Relaxed point defects in Ag15Cd4O20 (R3)

Each is one defect in a periodic cell, named by the atoms that it adds and removes. Nearby atoms may have rearranged, and its site needn't be the most stable one. Unless it was free, the lattice is the bulk crystal's, which may come from another functional.

One O vacancy (Ag30Cd8O39), relaxed in r2SCAN:
77
Lattice="4.1856 7.2496 0 0 -14.4992 0 0 -24.1653 -17.2481" pbc="T T T"
Ag 3.139 -28.408 -16.374
Ag 3.128 -24.763 -16.374
Ag 2.104 -19.326 -16.374
O 0 -33.831 -16.3
O 1.903 -30.093 -16.296
O 2.286 -22.849 -16.296
O 4.182 -19.553 -16.296
Cd 0 -28.998 -15.507
O 0.004 -31.447 -14.655
O 2.119 -27.771 -14.655
Ag 1.028 -25.95 -14.665
O 0 -24.165 -14.686
Ag 1.032 -22.383 -14.665
O 2.063 -20.528 -14.655
Ag 2.126 -16.913 -14.665
Cd 0 -33.831 -13.825
O 0 -28.998 -13.109
Ag 2.098 -28.993 -12.958
O 2.25 -25.456 -13.024
Ag 3.141 -23.569 -12.958
Ag 3.132 -19.935 -12.958
O 1.943 -18.219 -13.024
O 4.178 -14.322 -13.024
O 0.004 -26.825 -11.194
Ag 2.082 -26.527 -11.236
O 2.302 -22.832 -11.194
Ag 1.004 -21.182 -11.236
O 0 -19.332 -11.233
Ag 1.099 -17.538 -11.236
O 1.88 -15.589 -11.194
Cd 0 -28.998 -10.361
Ag 1.885 -24.129 -9.564
Ag 3.275 -18.566 -9.564
Ag 3.211 -15.302 -9.564
O 1.849 -20.568 -9.439
O 0.146 -17.113 -9.439
O 2.191 -13.066 -9.439
Cd 0 -19.332 -8.777
O 0 -14.499 -8.032
Ag 2.083 -21.801 -7.797
Ag 1.096 -16.294 -7.797
Ag 1.006 -12.652 -7.797
O 0.005 -22.125 -7.712
O 2.416 -17.931 -7.712
O 1.764 -10.691 -7.712
Cd 0 -9.666 -6.735
O 0 -19.332 -6.479
Ag 2.089 -19.332 -6.114
Ag 3.141 -13.892 -6.114
Ag 3.141 -10.273 -6.114
O 1.866 -15.58 -5.97
O 0.003 -12.343 -5.97
O 2.317 -8.325 -5.97
Cd 0 -14.499 -5.165
O 0 -9.666 -4.441
Ag 2.056 -16.931 -4.314
O 2.333 -13.196 -4.256
Ag 1.078 -11.503 -4.314
O 4.148 -9.922 -4.256
Ag 1.051 -7.814 -4.314
O 1.89 -5.881 -4.256
Cd 0 -4.833 -3.377
O 0 -14.499 -2.898
Ag 3.134 -9.069 -2.57
Ag 3.136 -5.429 -2.57
Ag 2.102 -0.001 -2.57
O 2.008 -10.846 -2.534
O 0.018 -7.337 -2.534
O 2.16 -3.565 -2.534
Cd 0 -9.666 -1.695
O 0 -4.833 -1.023
O 1.953 -8.549 -0.885
O 4.176 -4.667 -0.885
O 2.242 -1.283 -0.885
Ag 1.069 -6.66 -0.841
Ag 1.048 -2.994 -0.841
Ag 2.069 2.404 -0.841
